Relaxed structures: I4/mcm W5Si3(101) on R-3m Ba3P2O8(0001)

2 cells of W5Si3(101) on 4 of Ba3P2O8(0001), with [010] along [10-10]; the film is strained by +3.4% and +0.6% in the plane and −1.4% along its normal. The learned potential PET-MAD placed the film on the substrate, for up to three pairs of terminations. DFT then relaxed up to 6 Å on each side of the interface, with the rest of the substrate held and the rest of the film rigid, and the same atoms of each slab alone.

The interface (36 Ba, 96 O, 24 P, 36 Si and 60 W atoms), relaxed in r2SCAN+rVV10:
252
Lattice="0 9.6562 0 -11.1501 0 0 0 0 48" pbc="T T F"
Ba -8.362 4.827 7.327
Ba -2.787 4.827 7.327
Ba -5.574 9.655 7.327
Ba 0.001 9.655 7.327
O -8.37 0.162 7.753
O -2.795 0.162 7.753
O -9.615 2.342 7.76
O -7.106 2.331 7.762
O -4.04 2.342 7.76
O -1.531 2.331 7.762
O -5.583 4.99 7.753
O -0.008 4.99 7.753
O -9.894 7.159 7.762
O -6.828 7.17 7.76
O -4.319 7.159 7.762
O -1.253 7.17 7.76
P -8.364 1.609 8.296
P -2.789 1.609 8.296
P -5.577 6.437 8.296
P -0.002 6.437 8.296
O -8.365 1.602 9.839
O -2.79 1.602 9.839
Ba -5.574 3.222 9.797
Ba 0.001 3.222 9.797
O -5.578 6.43 9.839
O -0.003 6.43 9.839
Ba -8.362 8.05 9.797
Ba -2.787 8.05 9.797
O -8.362 4.827 9.851
O -2.787 4.827 9.851
O -5.574 9.655 9.851
O 0.001 9.655 9.851
P -5.575 0 11.391
P 0 0 11.391
P -8.362 4.828 11.391
P -2.787 4.828 11.391
O -5.575 1.455 11.913
O 0 1.455 11.913
O -9.622 4.101 11.913
O -7.103 4.101 11.913
O -4.047 4.101 11.913
O -1.528 4.101 11.913
O -8.363 6.283 11.913
O -2.787 6.283 11.913
O -9.89 8.929 11.913
O -6.835 8.929 11.913
O -4.315 8.929 11.913
O -1.26 8.929 11.913
Ba -8.363 1.609 12.454
Ba -2.787 1.609 12.454
Ba -5.575 6.438 12.454
Ba 0 6.438 12.454
Ba -5.575 3.219 14.179
Ba 0 3.219 14.179
Ba -8.363 8.047 14.179
Ba -2.787 8.047 14.179
O -9.89 0.727 14.719
O -6.835 0.727 14.719
O -4.315 0.727 14.719
O -1.26 0.727 14.719
O -8.363 3.373 14.719
O -2.787 3.373 14.719
O -9.622 5.556 14.719
O -7.103 5.556 14.719
O -4.047 5.556 14.719
O -1.528 5.556 14.719
O -5.575 8.201 14.719
O 0 8.201 14.719
P -5.575 0 15.249
P 0 0 15.249
P -8.363 4.828 15.249
P -2.787 4.828 15.249
O -5.575 0 16.784
O 0 0 16.784
Ba -8.363 1.609 16.8
Ba -2.787 1.609 16.8
O -5.575 3.219 16.816
O 0 3.219 16.816
O -8.363 4.828 16.784
O -2.787 4.828 16.784
Ba -5.575 6.438 16.8
Ba 0 6.438 16.8
O -8.363 8.047 16.816
O -2.787 8.047 16.816
P -5.575 3.219 18.35
P 0 3.219 18.35
P -8.363 8.047 18.35
P -2.787 8.047 18.35
O -9.89 2.491 18.88
O -6.835 2.491 18.88
O -4.315 2.491 18.88
O -1.26 2.491 18.88
O -5.575 4.673 18.88
O 0 4.673 18.88
O -9.622 7.319 18.88
O -7.103 7.319 18.88
O -4.047 7.319 18.88
O -1.528 7.319 18.88
O -8.363 9.502 18.88
O -2.787 9.502 18.88
Ba -5.575 0 19.421
Ba 0 0 19.421
Ba -8.363 4.828 19.421
Ba -2.787 4.828 19.421
Ba -8.363 1.609 21.146
Ba -2.787 1.609 21.146
Ba -5.575 6.438 21.146
Ba 0 6.438 21.146
O -7.111 8.785 21.543
O -2.72 6.561 21.634
O -5.572 1.791 21.657
O -9.931 3.969 21.697
O -6.835 3.984 21.658
O -4.288 3.95 21.704
O -1.303 3.951 21.677
O -8.393 6.602 21.708
O -9.647 8.771 21.695
O -1.457 8.761 21.67
O -3.963 8.755 21.838
O -0.053 1.77 21.881
P -5.581 3.248 22.203
P -2.685 7.989 22.242
P -8.339 8.082 22.179
P -0.039 3.268 22.274
Ba -5.71 0.037 23.749
O -8.379 1.698 23.69
O -5.612 3.257 23.731
O -5.527 6.474 23.666
O -8.226 8.178 23.696
O -0.078 3.465 23.799
Ba -8.389 4.88 23.843
O -2.469 7.832 23.758
Ba -2.775 4.836 23.91
Ba -11.108 9.468 23.934
O -3.402 1.144 24.34
O -10.334 6.924 24.977
P -8.382 1.672 25.235
P -5.563 6.493 25.206
O -9.601 0.87 25.744
P -2.881 1.492 25.734
O -6.858 5.837 25.722
O -5.494 7.947 25.719
O -7.095 1.004 25.759
O -8.463 3.11 25.782
O -4.35 5.721 25.762
O -2.761 3.005 25.913
O -1.541 0.777 25.979
O -1.153 5.785 26.082
Ba -5.693 3.356 26.346
P -10.98 6.501 26.296
Ba -0.039 3.03 26.46
Ba -2.865 7.926 26.468
Ba -8.115 8.218 26.459
O -3.918 0.945 26.837
O -9.969 5.56 27.051
O -11.143 7.791 27.192
W -4.225 0.957 28.903
W -9.678 5.571 29.097
Si -3.448 5.073 29.325
W -10.751 7.901 29.287
Si -9.04 0.24 29.438
Si -7.16 5.047 29.444
Si -5.421 8.276 29.375
W -5.235 3.28 29.505
Si -11 3.424 29.57
W -8.422 2.85 29.72
Si -1.921 0.204 29.83
W -2.941 7.532 29.788
W -2.41 2.711 29.932
W -7.937 7.483 29.923
W -6.638 0.773 30.336
W -1.074 5.567 30.37
W -10.95 1.228 30.949
W -5.356 6.132 30.982
Si -4.532 1.853 31.471
Si -10.101 6.659 31.481
W -6.598 3.528 31.625
W -0.944 8.291 31.587
W -9.586 4.165 31.721
Si -6.489 8.29 31.748
W -4.014 9.069 31.652
Si -0.934 3.436 31.788
W -3.546 4.207 31.904
W -9.117 9.001 31.911
Si -8.612 1.796 32.084
Si -3.04 6.663 32.15
W -2.25 1.268 32.517
W -7.822 6.101 32.512
W -6.459 0.804 33.143
W -0.894 5.613 33.169
Si -0.061 0.229 33.484
Si -5.651 5.068 33.511
W -10.718 2.676 33.812
W -5.123 7.519 33.789
W -7.692 3.432 33.873
Si -2.133 3.433 33.911
Si -7.692 8.265 33.9
W -2.091 8.278 33.86
W -4.729 2.721 34.009
W -10.304 7.535 34.027
Si -4.188 0.233 34.247
Si -9.763 5.061 34.247
W -8.959 0.772 34.655
W -3.384 5.6 34.655
W -2.037 1.269 35.301
W -7.612 6.097 35.301
Si -6.806 1.81 35.708
Si -1.231 6.638 35.708
W -0.729 4.154 35.945
W -6.304 8.983 35.945
Si -3.314 3.435 36.039
Si -8.889 8.264 36.039
W -8.884 3.423 36.072
W -3.309 8.251 36.072
W -5.874 4.17 36.166
W -0.299 8.998 36.166
Si -10.948 1.809 36.459
Si -5.373 6.638 36.459
W -4.541 1.261 36.821
W -10.116 6.089 36.821
W -8.805 0.767 37.44
W -3.23 5.595 37.44
Si -2.386 0.248 37.843
Si -7.961 5.076 37.843
W -1.893 2.717 38.028
W -7.468 7.545 38.028
Si -4.508 3.45 38.182
Si -10.082 8.278 38.182
W -7.007 2.712 38.33
W -10.023 3.428 38.302
W -1.432 7.54 38.33
W -4.448 8.256 38.302
Si -6.483 0.245 38.394
Si -0.908 5.074 38.394
W -0.134 0.786 39.035
W -5.709 5.614 39.035
W -4.319 1.338 39.603
W -9.894 6.166 39.603
W -3.017 4.176 40.01
W -8.592 9.004 40.01
Si -9.284 1.84 40.276
W -8.063 4.093 40.264
Si -3.709 6.668 40.276
W -2.488 8.921 40.264
W -0.194 3.683 40.414
W -5.769 8.511 40.414
Si -1.978 1.833 40.547
Si -7.553 6.661 40.547
Si -5.518 3.514 40.565
Si -11.093 8.342 40.565
W -6.799 1.297 40.693
W -1.224 6.125 40.693

The strained slab of I4/mcm W5Si3(101) alone (36 Si and 60 W atoms), relaxed in r2SCAN+rVV10:
96
Lattice="0 9.6562 0 -11.1501 0 0 0 0 25.6" pbc="T T F"
Si -8.941 0.304 7.225
Si -1.497 0.264 7.197
W -4.001 0.77 7.2
Si -10.96 3.464 7.176
Si -7.072 5.092 7.197
Si -3.366 5.132 7.225
W -9.576 5.598 7.2
Si -5.385 8.292 7.176
W -5.142 3.278 7.332
W -10.717 8.106 7.332
W -8.386 2.924 7.51
W -2.811 7.752 7.51
W -2.268 2.759 7.7
W -7.843 7.587 7.7
W -6.6 0.774 8.174
W -1.025 5.602 8.174
W -10.861 1.313 8.784
W -5.286 6.141 8.784
Si -4.518 1.898 9.378
W -6.529 3.566 9.403
Si -10.093 6.726 9.379
W -0.954 8.394 9.403
W -9.581 4.192 9.497
W -4.006 9.02 9.497
Si -0.89 3.466 9.588
Si -6.465 8.294 9.588
W -3.486 4.223 9.737
W -9.061 9.052 9.737
Si -8.546 1.853 9.873
Si -2.971 6.681 9.873
W -2.213 1.28 10.307
W -7.789 6.109 10.307
W -6.448 0.835 10.976
W -0.873 5.663 10.976
Si -0.05 0.271 11.307
Si -5.625 5.099 11.307
W -10.694 2.699 11.638
W -5.119 7.527 11.638
W -7.675 3.471 11.689
Si -2.098 3.46 11.724
Si -7.673 8.288 11.724
W -2.1 8.299 11.689
W -4.714 2.771 11.84
W -10.289 7.599 11.84
Si -4.171 0.271 12.068
Si -9.746 5.099 12.068
W -8.943 0.81 12.476
W -3.368 5.638 12.476
W -2.02 1.307 13.122
W -7.595 6.135 13.122
Si -6.789 1.847 13.529
Si -1.214 6.675 13.529
W -0.712 4.192 13.766
W -6.287 9.02 13.766
W -8.867 3.461 13.893
Si -3.298 3.473 13.86
Si -8.873 8.301 13.86
W -3.292 8.289 13.893
W -5.858 4.208 13.987
W -0.283 9.036 13.987
Si -10.932 1.847 14.28
Si -5.357 6.675 14.28
W -4.524 1.299 14.642
W -10.099 6.127 14.642
W -8.788 0.805 15.261
W -3.213 5.633 15.261
Si -2.369 0.286 15.664
Si -7.944 5.114 15.664
W -1.876 2.754 15.848
W -7.451 7.583 15.848
Si -4.491 3.487 16.003
Si -10.066 8.316 16.003
W -10.007 3.466 16.123
W -4.431 8.294 16.123
Si -6.466 0.283 16.215
W -6.991 2.75 16.151
Si -0.891 5.111 16.215
W -1.416 7.578 16.151
W -0.117 0.824 16.855
W -5.692 5.652 16.855
W -4.302 1.375 17.423
W -9.877 6.203 17.423
W -3 4.213 17.831
W -8.575 9.042 17.831
Si -9.267 1.877 18.097
W -8.046 4.131 18.084
Si -3.692 6.706 18.097
W -2.471 8.959 18.084
W -0.177 3.721 18.235
W -5.752 8.549 18.235
Si -1.961 1.87 18.368
Si -5.501 3.551 18.386
Si -7.537 6.699 18.368
Si -11.076 8.379 18.386
W -6.782 1.334 18.514
W -1.207 6.162 18.514

The interface (36 Ba, 96 O, 24 P, 36 Si and 60 W atoms), relaxed in r2SCAN+rVV10:
252
Lattice="0 9.6562 0 -11.1501 0 0 0 0 48" pbc="T T F"
Ba -8.362 4.827 7.236
Ba -2.787 4.827 7.236
Ba -5.574 9.655 7.236
Ba 0.001 9.655 7.236
O -8.37 0.162 7.663
O -2.795 0.162 7.663
O -9.615 2.342 7.67
O -7.106 2.331 7.671
O -4.04 2.342 7.67
O -1.531 2.331 7.671
O -5.583 4.99 7.663
O -0.008 4.99 7.663
O -9.894 7.159 7.671
O -6.828 7.17 7.67
O -4.319 7.159 7.671
O -1.253 7.17 7.67
P -8.364 1.609 8.206
P -2.789 1.609 8.206
P -5.577 6.437 8.206
P -0.002 6.437 8.206
O -8.365 1.602 9.749
O -2.79 1.602 9.749
Ba -5.574 3.222 9.707
Ba 0.001 3.222 9.707
O -5.578 6.43 9.749
O -0.003 6.43 9.749
Ba -8.362 8.05 9.707
Ba -2.787 8.05 9.707
O -8.362 4.827 9.761
O -2.787 4.827 9.761
O -5.574 9.655 9.761
O 0.001 9.655 9.761
P -5.575 0 11.301
P 0 0 11.301
P -8.362 4.828 11.301
P -2.787 4.828 11.301
O -5.575 1.455 11.823
O 0 1.455 11.823
O -9.622 4.101 11.823
O -7.103 4.101 11.823
O -4.047 4.101 11.823
O -1.528 4.101 11.823
O -8.363 6.283 11.823
O -2.787 6.283 11.823
O -9.89 8.929 11.823
O -6.835 8.929 11.823
O -4.315 8.929 11.823
O -1.26 8.929 11.823
Ba -8.363 1.609 12.363
Ba -2.787 1.609 12.363
Ba -5.575 6.438 12.363
Ba 0 6.438 12.363
Ba -5.575 3.219 14.089
Ba 0 3.219 14.089
Ba -8.363 8.047 14.089
Ba -2.787 8.047 14.089
O -9.89 0.727 14.629
O -6.835 0.727 14.629
O -4.315 0.727 14.629
O -1.26 0.727 14.629
O -8.363 3.373 14.629
O -2.787 3.373 14.629
O -9.622 5.556 14.629
O -7.103 5.556 14.629
O -4.047 5.556 14.629
O -1.528 5.556 14.629
O -5.575 8.201 14.629
O 0 8.201 14.629
P -5.575 0 15.159
P 0 0 15.159
P -8.363 4.828 15.159
P -2.787 4.828 15.159
O -5.575 0 16.693
O 0 0 16.693
Ba -8.363 1.609 16.709
Ba -2.787 1.609 16.709
O -5.575 3.219 16.726
O 0 3.219 16.726
O -8.363 4.828 16.693
O -2.787 4.828 16.693
Ba -5.575 6.438 16.709
Ba 0 6.438 16.709
O -8.363 8.047 16.726
O -2.787 8.047 16.726
P -5.575 3.219 18.26
P 0 3.219 18.26
P -8.363 8.047 18.26
P -2.787 8.047 18.26
O -9.89 2.491 18.79
O -6.835 2.491 18.79
O -4.315 2.491 18.79
O -1.26 2.491 18.79
O -5.575 4.673 18.79
O 0 4.673 18.79
O -9.622 7.319 18.79
O -7.103 7.319 18.79
O -4.047 7.319 18.79
O -1.528 7.319 18.79
O -8.363 9.502 18.79
O -2.787 9.502 18.79
Ba -5.575 0 19.33
Ba 0 0 19.33
Ba -8.363 4.828 19.33
Ba -2.787 4.828 19.33
Ba -8.363 1.609 21.056
Ba -2.787 1.609 21.056
Ba -5.575 6.438 21.056
Ba 0 6.438 21.056
O -0.029 1.738 21.52
O -5.521 1.783 21.516
O -8.435 6.625 21.529
O -2.768 6.565 21.474
O -1.29 3.929 21.623
O -4.258 3.966 21.59
O -9.692 8.804 21.584
O -1.501 8.762 21.589
O -9.933 3.944 21.718
O -6.797 3.96 21.704
O -7.158 8.801 21.69
O -4.008 8.773 21.735
P -5.508 3.217 22.132
P -2.734 7.976 22.115
P -8.444 8.062 22.139
P -0.046 3.154 22.153
O -5.861 6.458 23.544
O -8.145 1.535 23.588
O -2.581 7.769 23.624
Ba -5.627 0.201 23.741
O -0.158 2.988 23.67
O -5.361 3.083 23.653
O -8.584 7.959 23.663
Ba -0.062 0.051 23.825
Ba -2.675 4.842 23.827
Ba -8.434 5.07 23.753
O -2.642 0.856 24.729
O -0.082 5.719 24.701
P -8.288 1.71 25.114
P -5.724 6.532 25.076
O -8.347 3.197 25.5
O -4.421 5.82 25.504
O -5.661 8.002 25.543
O -9.578 1.016 25.592
O -6.925 5.85 25.744
O -7.067 1.073 25.814
O -2.805 3.146 25.832
O -0.049 7.997 25.844
P -2.703 1.645 26.05
P -0.091 6.493 26.028
Ba -3.079 8.049 26.186
Ba -5.602 3.453 26.342
Ba -10.88 3.27 26.438
Ba -8.325 8.321 26.478
O -3.987 1.129 26.812
O -9.966 6.006 26.826
O -1.452 1.305 26.913
O -1.338 6.05 26.852
W -9.482 5.806 28.844
Si -9.785 0.742 28.901
W -4.106 0.716 28.907
Si -7.95 3.847 28.851
Si -4.258 5.535 28.939
W -1.741 6.219 29.031
W -7.312 1.409 29.119
Si -2.248 8.662 29.054
W -1.253 1.315 29.162
Si -6.369 8.723 29.243
Si -1.026 3.816 29.408
W -6.949 6.195 29.366
W -5.601 3.496 29.931
W -11.072 8.325 29.88
W -4.23 7.784 30.338
W -9.862 3.015 30.399
Si -3.334 2.415 30.506
Si -8.985 7.21 30.825
W -11.018 5.541 30.934
W -8.442 0.048 31.067
Si -10.969 0.826 31.143
W -5.378 0.763 31.065
W -2.913 4.86 31.103
Si -5.383 5.633 31.178
W -2.441 0.112 31.358
W -8.021 4.837 31.369
Si -7.516 2.404 31.491
Si -1.922 7.244 31.461
W -1.232 2.921 31.889
W -6.718 7.782 31.86
W -5.37 3.415 32.594
W -10.938 8.26 32.555
Si -10.15 3.994 32.892
Si -4.541 8.807 32.914
W -9.61 1.55 33.179
W -4.017 6.364 33.2
W -6.583 0.779 33.277
Si -1.015 0.784 33.33
Si -6.592 5.623 33.325
W -0.984 5.628 33.254
W -3.626 1.52 33.418
W -9.175 6.347 33.392
Si -3.066 3.998 33.646
Si -8.66 8.831 33.657
W -7.864 3.451 34.059
W -2.289 8.279 34.059
W -0.941 2.954 34.706
W -6.516 7.782 34.706
Si -5.711 2.413 35.113
Si -0.136 7.241 35.113
W -10.784 0.068 35.349
W -5.209 4.896 35.349
W -7.771 0.788 35.464
Si -2.194 0.792 35.465
Si -7.769 5.62 35.465
W -2.196 5.616 35.464
W -4.752 0.071 35.574
W -10.327 4.899 35.574
Si -9.822 2.406 35.793
Si -4.247 7.235 35.793
W -3.445 2.962 36.201
W -9.02 7.79 36.201
W -7.699 3.444 36.851
W -2.124 8.272 36.851
Si -1.31 3.968 37.255
Si -6.885 8.796 37.255
W -0.793 1.504 37.451
W -6.368 6.332 37.451
Si -3.375 0.79 37.603
Si -8.95 5.618 37.603
W -8.949 0.807 37.69
W -5.904 1.474 37.744
W -3.374 5.635 37.69
W -0.329 6.302 37.744
Si -5.405 3.98 37.835
Si -10.98 8.808 37.835
W -10.162 3.425 38.343
W -4.587 8.254 38.343
W -3.271 2.966 38.98
W -8.846 7.794 38.98
W -7.513 4.776 39.465
W -1.938 9.604 39.465
W -6.858 0.015 39.719
Si -8.101 2.244 39.709
W -1.283 4.843 39.719
Si -2.526 7.072 39.709
W -10.306 0.751 39.835
W -4.731 5.579 39.835
Si -4.383 0.854 39.975
Si -9.958 5.682 39.975
W -5.707 3.007 40.148
W -0.132 7.835 40.148
Si -1.163 2.283 40.237
Si -6.738 7.111 40.237
W -10.129 3.348 40.801
W -4.553 8.176 40.801

The strained slab of I4/mcm W5Si3(101) alone (36 Si and 60 W atoms), relaxed in r2SCAN+rVV10:
96
Lattice="0 9.6562 0 -11.1501 0 0 0 0 25.6" pbc="T T F"
Si -7.877 3.904 6.761
Si -2.303 8.733 6.761
Si -9.799 0.725 6.914
Si -4.224 5.553 6.914
W -4.281 0.657 6.991
W -9.856 5.486 6.991
W -7.309 1.453 7.187
Si -0.9 3.869 7.216
W -1.735 6.281 7.187
Si -6.475 8.697 7.216
W -1.22 1.315 7.361
W -6.796 6.143 7.362
W -5.594 3.475 7.911
W -0.019 8.303 7.911
W -9.848 3.007 8.312
W -4.272 7.835 8.312
Si -3.296 2.433 8.412
Si -8.872 7.26 8.414
W -8.457 0.02 9.113
W -5.395 0.767 9.117
W -2.883 4.848 9.113
W -10.97 5.594 9.116
Si -10.92 0.798 9.208
Si -5.345 5.626 9.208
W -2.455 0.074 9.347
W -8.03 4.902 9.347
Si -7.542 2.426 9.537
Si -1.967 7.254 9.537
W -1.179 2.949 9.881
W -6.753 7.777 9.881
W -5.393 3.425 10.605
W -10.968 8.253 10.605
Si -10.161 3.973 10.959
Si -4.586 8.801 10.959
W -9.624 1.54 11.227
W -4.049 6.368 11.227
W -6.611 0.789 11.325
Si -1.046 0.794 11.341
Si -6.621 5.622 11.341
W -1.036 5.617 11.325
W -3.635 1.506 11.428
W -9.21 6.335 11.428
Si -3.101 3.988 11.676
Si -8.676 8.816 11.676
W -7.891 3.452 12.092
W -2.316 8.28 12.092
W -0.968 2.955 12.738
W -6.543 7.783 12.738
Si -5.737 2.414 13.145
Si -0.162 7.242 13.145
W -10.811 0.069 13.382
W -5.235 4.897 13.382
W -7.798 0.789 13.496
Si -2.221 0.793 13.497
Si -7.796 5.622 13.497
W -2.223 5.617 13.496
W -4.779 0.072 13.606
W -10.354 4.9 13.606
Si -9.849 2.408 13.825
Si -4.274 7.236 13.825
W -3.471 2.963 14.233
W -9.046 7.792 14.233
W -7.726 3.445 14.883
W -2.151 8.273 14.883
Si -1.337 3.969 15.287
Si -6.912 8.797 15.287
W -0.82 1.505 15.483
W -6.395 6.333 15.483
Si -3.401 0.791 15.635
Si -8.976 5.619 15.635
W -8.975 0.808 15.722
W -3.4 5.636 15.722
W -5.93 1.475 15.776
W -0.355 6.303 15.776
Si -5.432 3.981 15.867
Si -11.007 8.809 15.867
W -10.189 3.426 16.375
W -4.614 8.255 16.375
W -3.298 2.967 17.013
W -8.873 7.795 17.013
W -7.54 4.777 17.497
W -1.965 9.605 17.497
Si -8.128 2.245 17.741
Si -2.553 7.073 17.741
W -6.884 0.016 17.752
W -1.309 4.845 17.752
W -10.333 0.752 17.867
W -4.758 5.58 17.867
Si -4.41 0.855 18.007
Si -9.985 5.683 18.007
W -5.734 3.008 18.18
W -0.159 7.836 18.18
Si -1.189 2.284 18.269
Si -6.764 7.112 18.269
W -10.155 3.349 18.833
W -4.58 8.178 18.833

The interface (36 Ba, 96 O, 24 P, 36 Si and 60 W atoms), relaxed in r2SCAN+rVV10:
252
Lattice="0 9.6562 0 -11.1501 0 0 0 0 48" pbc="T T F"
Ba -8.362 4.827 7.317
Ba -2.787 4.827 7.317
Ba -5.574 9.655 7.317
Ba 0.001 9.655 7.317
O -8.37 0.162 7.744
O -2.795 0.162 7.744
O -5.583 4.99 7.744
O -0.008 4.99 7.744
O -9.615 2.342 7.75
O -7.106 2.331 7.752
O -4.04 2.342 7.75
O -1.531 2.331 7.752
O -9.894 7.159 7.752
O -6.828 7.17 7.75
O -4.319 7.159 7.752
O -1.253 7.17 7.75
P -8.364 1.609 8.287
P -2.789 1.609 8.287
P -5.577 6.437 8.287
P -0.002 6.437 8.287
O -8.365 1.602 9.83
O -2.79 1.602 9.83
Ba -5.574 3.222 9.788
Ba 0.001 3.222 9.788
O -8.362 4.827 9.842
O -2.787 4.827 9.842
O -5.578 6.43 9.83
O -0.003 6.43 9.83
Ba -8.362 8.05 9.788
Ba -2.787 8.05 9.788
O -5.574 9.655 9.842
O 0.001 9.655 9.842
P -5.575 0 11.382
P 0 0 11.382
P -8.362 4.828 11.382
P -2.787 4.828 11.382
O -5.575 1.455 11.903
O 0 1.455 11.903
O -9.622 4.101 11.903
O -7.103 4.101 11.903
O -4.047 4.101 11.903
O -1.528 4.101 11.903
O -8.363 6.283 11.903
O -2.787 6.283 11.903
O -9.89 8.929 11.903
O -6.835 8.929 11.903
O -4.315 8.929 11.903
O -1.26 8.929 11.903
Ba -8.363 1.609 12.444
Ba -2.787 1.609 12.444
Ba -5.575 6.438 12.444
Ba 0 6.438 12.444
Ba -5.575 3.219 14.169
Ba 0 3.219 14.169
Ba -8.363 8.047 14.169
Ba -2.787 8.047 14.169
O -9.89 0.727 14.709
O -6.835 0.727 14.709
O -4.315 0.727 14.709
O -1.26 0.727 14.709
O -8.363 3.373 14.709
O -2.787 3.373 14.709
O -9.622 5.556 14.709
O -7.103 5.556 14.709
O -4.047 5.556 14.709
O -1.528 5.556 14.709
O -5.575 8.201 14.709
O 0 8.201 14.709
P -5.575 0 15.24
P 0 0 15.24
P -8.363 4.828 15.24
P -2.787 4.828 15.24
O -5.575 0 16.774
O 0 0 16.774
Ba -8.363 1.609 16.79
Ba -2.787 1.609 16.79
O -5.575 3.219 16.806
O 0 3.219 16.806
O -8.363 4.828 16.774
O -2.787 4.828 16.774
Ba -5.575 6.438 16.79
Ba 0 6.438 16.79
O -8.363 8.047 16.806
O -2.787 8.047 16.806
P -5.575 3.219 18.341
P 0 3.219 18.341
P -8.363 8.047 18.341
P -2.787 8.047 18.341
O -9.89 2.491 18.871
O -6.835 2.491 18.871
O -4.315 2.491 18.871
O -1.26 2.491 18.871
O -5.575 4.673 18.871
O 0 4.673 18.871
O -9.622 7.319 18.871
O -7.103 7.319 18.871
O -4.047 7.319 18.871
O -1.528 7.319 18.871
O -8.363 9.502 18.871
O -2.787 9.502 18.871
Ba -5.575 0 19.411
Ba 0 0 19.411
Ba -8.363 4.828 19.411
Ba -2.787 4.828 19.411
Ba -8.363 1.609 21.137
Ba -2.787 1.609 21.137
Ba -5.575 6.438 21.137
Ba 0 6.438 21.137
O -5.525 1.769 21.588
O -0.031 1.767 21.552
O -1.29 3.976 21.608
O -2.775 6.568 21.563
O -6.787 3.965 21.696
O -4.259 3.951 21.654
O -8.366 6.629 21.654
O -7.104 8.813 21.666
O -1.508 8.77 21.672
O -9.929 3.958 21.831
O -9.648 8.793 21.757
O -4.013 8.763 21.821
P -5.52 3.209 22.165
P -0.075 3.19 22.171
P -2.734 7.978 22.212
P -8.354 8.078 22.231
O -8.363 1.652 23.651
O -0.326 2.999 23.674
O -5.451 3.114 23.694
O -2.581 7.768 23.718
Ba -5.62 0.128 23.81
Ba -8.173 5.029 23.827
O -8.284 8.04 23.759
Ba -0.096 0.127 23.861
Ba -2.784 4.896 23.883
O -5.721 6.309 23.859
O -10.565 5.968 24.344
O -2.888 0.826 24.722
P -8.39 1.733 25.19
P -5.515 6.56 25.37
O -8.385 3.207 25.648
O -9.663 1.05 25.727
P -11.084 6.494 25.691
O -5.42 8.054 25.693
O -7.141 1.029 25.758
O -4.252 5.825 25.845
O -11.112 8.014 25.765
O -2.836 3.084 25.893
O -1.304 5.864 25.951
P -2.783 1.578 26.053
Ba -11.06 3.465 26.188
O -6.699 5.972 26.216
Ba -5.671 3.304 26.335
Ba -2.732 8.046 26.472
Ba -8.334 8.338 26.5
O -1.414 1.149 26.705
O -10.101 5.961 26.833
O -3.964 1.062 26.964
W -0.348 1.177 28.572
W -5.756 6.201 28.564
W -4.522 1.062 29.016
W -10.183 5.892 28.963
Si -3.62 5.034 29.258
Si -9.282 0.272 29.398
Si -0.286 3.595 29.438
Si -5.884 8.526 29.392
W -5.579 3.507 29.549
W -0.048 8.326 29.512
Si -7.77 5.004 29.556
W -9.004 2.806 29.7
W -3.475 7.538 29.756
Si -2.272 0.144 29.857
W -2.742 2.675 29.905
W -8.336 7.474 29.901
W -7.042 0.916 30.406
W -1.443 5.728 30.385
W -0.136 1.339 31.141
W -5.778 6.151 31.099
Si -4.924 1.946 31.501
Si -10.461 6.755 31.465
W -6.952 3.607 31.691
W -9.975 4.269 31.682
W -1.331 8.357 31.734
W -4.417 9.132 31.688
Si -1.361 3.556 31.783
Si -6.94 8.383 31.774
W -3.94 4.295 31.949
W -9.51 9.124 31.966
Si -8.972 1.931 32.151
Si -3.428 6.754 32.168
W -2.656 1.374 32.533
W -8.247 6.209 32.558
W -6.864 0.905 33.221
W -1.3 5.715 33.233
Si -0.501 0.331 33.619
Si -6.073 5.166 33.606
W -11.132 2.817 33.841
W -5.545 7.649 33.829
W -8.107 3.542 33.949
Si -2.534 3.548 33.948
Si -8.109 8.376 33.948
W -2.532 8.37 33.949
W -5.092 2.821 34.061
W -10.668 7.649 34.061
Si -4.593 0.339 34.296
Si -10.168 5.167 34.296
W -9.365 0.878 34.704
W -3.79 5.706 34.704
W -2.443 1.375 35.35
W -8.018 6.203 35.35
Si -7.212 1.915 35.757
Si -1.637 6.743 35.757
W -1.141 4.259 36.021
W -6.716 9.087 36.021
W -9.286 3.539 36.106
Si -3.717 3.542 36.09
Si -9.293 8.37 36.09
W -3.711 8.367 36.106
W -6.272 4.265 36.215
W -0.698 9.093 36.215
Si -0.18 1.893 36.463
Si -5.755 6.721 36.463
W -4.934 1.361 36.865
W -10.509 6.189 36.865
W -9.177 0.857 37.535
W -3.602 5.685 37.535
Si -2.771 0.346 37.895
Si -8.346 5.174 37.895
W -2.311 2.799 38.067
W -7.886 7.627 38.067
Si -4.937 3.557 38.236
Si -10.512 8.385 38.236
W -7.434 2.82 38.344
W -10.459 3.49 38.288
W -1.859 7.648 38.344
W -4.884 8.318 38.288
Si -6.893 0.346 38.658
Si -1.318 5.174 38.658
W -0.508 0.916 39.115
W -6.083 5.744 39.115
W -4.678 1.422 39.553
W -10.253 6.25 39.553
W -3.391 4.11 40.049
W -8.966 8.938 40.049
Si -9.472 1.838 40.158
Si -3.897 6.666 40.158
W -8.559 4.211 40.272
W -2.984 9.039 40.272
W -0.551 3.475 40.381
W -6.126 8.303 40.381
Si -6.021 3.498 40.492
Si -0.446 8.326 40.492
Si -2.415 1.833 40.668
Si -7.99 6.661 40.668
